Relaxed crystal structures

Fe7Zn (Im-3m), relaxed in r2SCAN:
{"group": "Im-3m", "cell": {"a": 5.75}, "sites": [["Zn", "2a", 0, 0, 0], ["Fe", "6b", 0, 0.5, 0.5], ["Fe", "8c", 0.25, 0.25, 0.25]]}
